Relaxed surfaces of LaNi2PtB (Imma)

Miller indices refer to the conventional cell with roughly a = 5.0 Å, b = 7.3 Å, c = 8.7 Å. A slab's termination, or an adsorbate's site, needn't be the most stable one. Unless it was free, the lattice is the bulk crystal's, which may come from another functional.

A (031) slab (10 B, 10 La, 20 Ni and 10 Pt atoms), relaxed in r2SCAN with the first 20 atoms held:
50
Lattice="4.959 0 0 2.4795 13.4896 0 0 0 28.5597" pbc="T T F"
La 4.959 5.261 12.126
Pt 0 0 12.542
Ni 3.719 11.252 12.504
Ni 6.199 11.252 12.504
Ni 1.24 2.238 12.581
Ni 3.719 2.238 12.581
La 2.479 8.228 12.959
B 4.959 10.024 13.464
Pt 2.479 4.167 13.713
B 2.479 11.801 13.963
La 2.479 0.107 14.468
Ni 1.24 6.097 14.846
Ni 3.719 6.097 14.846
Pt 4.959 8.335 14.884
Ni 3.719 10.572 14.923
Ni 6.199 10.572 14.923
La 4.959 3.074 15.301
B 2.479 4.869 15.806
Pt 2.479 12.502 16.056
B 4.959 6.646 16.305
Ni 3.722 7.998 7.922
Ni 6.196 7.998 7.922
La 4.959 5.286 8.375
B 2.479 6.872 8.895
B 4.959 8.502 9.34
La 2.479 10.085 9.702
Pt 2.479 5.104 10.078
Ni 1.231 2.902 10.162
Ni 3.728 2.902 10.162
Ni 3.72 7.341 10.388
Ni 6.197 7.341 10.388
La 2.479 0.165 10.741
B 4.959 1.715 11.131
Pt 4.959 9.445 11.253
B 2.479 3.452 11.611
La 2.479 8.394 16.925
Ni 1.232 0.931 17.192
Ni 3.727 0.931 17.192
Pt 2.479 3.161 17.192
Ni 1.238 5.394 17.268
Ni 3.721 5.394 17.268
La 4.959 11.376 17.716
B 2.479 13.108 18.138
Pt 4.959 7.507 18.188
B 2.479 1.436 18.65
La 4.959 3.118 19.202
Pt 2.479 11.283 19.16
Ni 1.241 0.149 19.555
Ni 3.718 0.149 19.555
Pt 2.479 2.18 20.553
